Relaxed point defects in LuAlO3 (Pnma)

Each is one defect in a periodic cell, named by the atoms that it adds and removes. Nearby atoms may have rearranged, and its site needn't be the most stable one. Unless it was free, the lattice is the bulk crystal's, which may come from another functional.

One interstitial Cu atom (Al16CuLu16O48, net moment 1 μB), relaxed in r2SCAN with the lattice free:
81
Lattice="0.0392 -0.0097 10.293 5.3082 7.379 -5.1328 -5.3251 7.3819 5.1191" pbc="T T T"
O 4.239 7.759 -3.616
O 2.501 9.169 -2.142
O 1.313 11.324 -1.266
O 3.701 6.98 -1.086
Lu 2.335 5.525 -0.06
Al 5.263 7.442 -0.132
Lu 2.89 9.288 0.02
Al -0.001 11.057 0.106
O 0.143 5.532 0.476
O 0.156 12.896 0.555
O 1.579 3.332 1.018
O 1.536 7.751 1.007
O 1.539 10.633 1.153
O 4.109 7.895 1.4
O -1.085 3.335 1.523
O -1.119 7.741 1.52
O -1.079 10.662 1.584
O 2.855 5.556 2.065
Lu 0.341 1.872 2.448
Al 2.587 7.385 2.541
Lu 0.301 9.191 2.506
Al 2.654 3.705 2.572
Lu -0.352 5.504 2.627
Al -2.632 7.403 2.583
Al 2.628 11.036 2.612
Lu -0.328 12.864 2.697
O -2.839 9.231 3.03
O 2.49 9.195 3.112
O 1.086 4.073 3.57
O 1.075 6.972 3.569
O 1.06 11.404 3.642
O -1.524 4.076 4.072
O -1.537 6.972 4.073
O 3.794 7.042 4.086
O -1.627 11.421 4.101
O -0.179 1.866 4.579
O -0.171 9.172 4.633
Lu 2.384 5.529 5.027
Al 0.02 3.691 5.104
Lu -2.94 5.523 5.088
Al 0.011 7.328 5.095
Al -5.295 7.367 5.185
Lu -2.377 9.182 5.179
Lu 3.023 9.207 5.234
Al -0.026 11.034 5.151
O 0.096 12.946 5.491
O 0.199 5.507 5.626
O 1.624 7.691 6.128
O 1.579 3.275 6.178
O -3.739 7.772 6.217
O 1.578 10.666 6.182
O -1.165 10.476 6.585
O -1.093 3.363 6.655
O -1.079 7.617 6.654
O 2.868 5.496 7.183
O -2.544 5.508 7.259
Lu 0.318 1.975 7.622
Lu 0.358 8.937 7.605
Lu -0.131 13.711 7.56
Al 2.724 7.321 7.68
Al -2.681 7.369 7.72
Al 2.681 11.034 7.718
Lu -0.353 5.498 7.763
Cu -0.176 11.369 7.947
O -2.83 9.21 8.207
O 1.076 4.047 8.72
O -4.253 7.026 8.711
O 1.068 6.979 8.701
O -1.579 4.034 9.256
O -1.601 6.997 9.261
O -1.688 11.273 9.404
O -0.099 1.845 9.801
O -0.125 9.181 9.784
Lu -3.012 5.509 10.191
Al 0.026 3.687 10.279
Al 0.002 7.352 10.288
Lu -2.318 9.216 10.338
O -3.845 7.705 11.386
O -2.532 5.524 12.345
Al -2.634 11.057 12.835
O -4.034 7.021 14.081

One Lu vacancy (Al16Lu15O48, net moment 3 μB), relaxed in r2SCAN:
79
Lattice="0 0 -10.188 5.3296 7.3072 5.094 5.3296 -7.3072 -5.094" pbc="T T T"
Al 7.89 -3.709 -12.726
O 6.436 -3.2 -11.665
O 3.755 -3.315 -11.219
O 5.195 -5.48 -10.506
Lu 7.671 -1.817 -10.287
Al 5.359 -3.617 -10.209
Lu 2.35 -1.82 -10.235
O 5.489 -1.818 -9.671
O 1.681 0.243 -9.263
O 6.95 -4.022 -9.171
O 6.929 0.379 -9.169
O 4.272 -4.031 -8.672
O 4.272 0.347 -8.657
O 9.519 0.289 -8.746
O 2.822 -1.855 -8.098
O 8.169 -1.795 -8.147
Lu 5.708 -5.48 -7.747
Lu 5.613 1.827 -7.719
Al 7.951 0.001 -7.609
Al 2.56 0.056 -7.632
Al 7.951 3.653 -7.609
Lu 4.975 -1.788 -7.544
O 2.598 1.827 -7.178
O 7.84 1.827 -7.171
O 6.411 -3.27 -6.67
O 1.107 -0.453 -6.571
O 6.406 -0.36 -6.611
O 6.406 4.014 -6.611
O 3.761 -3.32 -6.091
O 3.741 -0.365 -6.102
O 9.084 -0.339 -6.125
O 3.741 4.018 -6.102
O 5.213 -5.48 -5.6
O 5.195 1.827 -5.57
Lu 2.341 -1.837 -5.193
Al 5.433 -3.691 -5.109
Lu 7.68 -1.833 -5.141
Al 0.03 -0.037 -5.115
Al 5.326 -0.003 -5.083
Lu 3 1.827 -5.072
Al 5.326 3.656 -5.083
Lu 8.314 1.827 -5.039
O 5.491 -1.83 -4.607
O 5.491 5.484 -4.607
O 7.011 -3.897 -4.169
O 1.62 0.368 -4.077
O 6.933 0.37 -4.078
O 6.933 3.283 -4.078
O 4.189 -3.943 -3.652
O 4.272 0.361 -3.554
O 9.602 0.378 -3.578
O 4.272 3.293 -3.554
O 2.839 -1.858 -3.053
O 8.152 -1.798 -3.004
Lu 5.653 1.827 -2.619
Lu 5.019 -1.827 -2.463
Al 2.689 0.003 -2.545
Al 7.987 0.014 -2.548
Al 7.987 3.639 -2.548
Al 2.689 3.65 -2.545
Lu 5.019 5.481 -2.463
O 7.843 1.827 -2.056
O 2.528 1.827 -2.018
O 1.082 -0.384 -1.576
O 6.409 -0.346 -1.525
O 6.409 3.999 -1.525
O 3.764 -0.408 -1.04
O 9.091 -0.334 -0.997
O 3.764 4.062 -1.04
O 5.157 1.827 -0.489
Al 0.104 0.037 -0.015
Al 5.325 0.001 0
Al 5.325 3.653 0
Lu 2.984 1.827 0.146
Lu 8.341 1.827 0.062
O 5.489 5.471 0.517
O 6.929 3.275 1.019
O 4.272 3.306 1.531
Lu 4.975 5.441 2.644

One Al vacancy (Al15Lu16O48, net moment 3 μB), relaxed in r2SCAN:
79
Lattice="0 0 -10.188 5.3296 7.3072 5.094 5.3296 -7.3072 -5.094" pbc="T T T"
Lu 5.716 -5.57 -12.915
O 6.417 -3.281 -11.713
O 3.7 -3.26 -11.18
O 5.171 -5.488 -10.733
Lu 7.661 -1.817 -10.266
Lu 2.228 -1.681 -10.266
Al 5.325 -3.669 -10.206
O 5.487 -1.835 -9.723
O 6.902 -4.036 -9.16
O 6.915 0.339 -9.165
O 1.737 0.366 -9.132
O 4.262 -4.045 -8.656
O 4.313 0.336 -8.627
O 9.502 0.377 -8.525
O 2.834 -1.845 -8.132
O 8.143 -1.837 -8.133
Lu 5.669 1.852 -7.771
Lu 5.675 -5.521 -7.715
Al 2.665 -3.654 -7.641
Lu 5.011 -1.841 -7.596
Al 2.718 -0.009 -7.614
Al 7.931 -0.029 -7.599
O 2.532 1.829 -7.13
O 7.818 1.822 -7.132
O 6.427 -3.243 -6.608
O 1.074 -0.375 -6.623
O 6.395 -0.395 -6.609
O 6.383 4.036 -6.649
O 3.768 -3.285 -6.117
O 3.742 -0.403 -6.093
O 9.05 -0.373 -6.079
O 3.733 4.033 -6.11
O 5.163 -5.34 -5.643
O 5.162 1.812 -5.636
Lu 2.306 -1.849 -5.174
Lu 7.671 -1.84 -5.175
Al 5.343 -3.589 -5.057
Al 0 0 -5.094
Al 5.33 0 -5.094
Al 5.316 3.589 -5.131
Lu 2.988 1.84 -5.013
Lu 8.353 1.849 -5.014
O 5.497 -1.812 -4.552
O 5.496 5.34 -4.545
O 6.926 -4.033 -4.078
O 1.609 0.373 -4.109
O 6.918 0.403 -4.095
O 6.891 3.285 -4.071
O 4.265 0.395 -3.579
O 9.586 0.375 -3.565
O 4.232 3.243 -3.58
O 4.276 -4.036 -3.539
O 2.842 -1.822 -3.056
O 8.127 -1.829 -3.058
Al 2.728 0.029 -2.589
Al 7.941 0.009 -2.574
Lu 5.648 1.841 -2.592
Al 2.665 -3.654 -2.547
Al 2.665 3.654 -2.547
Lu 4.984 5.521 -2.473
Lu 4.991 -1.852 -2.417
O 2.516 1.837 -2.055
O 7.825 1.845 -2.056
O 1.157 -0.377 -1.663
O 6.347 -0.336 -1.561
O 6.397 4.045 -1.532
O 8.922 -0.366 -1.056
O 3.744 -0.339 -1.023
O 3.758 4.036 -1.028
O 5.172 1.835 -0.465
Al 5.33 0 0
Al 5.334 3.669 0.018
Lu 8.431 1.681 0.078
Lu 2.999 1.817 0.078
O 5.488 5.488 0.545
O 6.959 3.26 0.992
O 4.243 3.281 1.525
Al 2.665 3.654 2.547
Lu 4.944 5.57 2.727
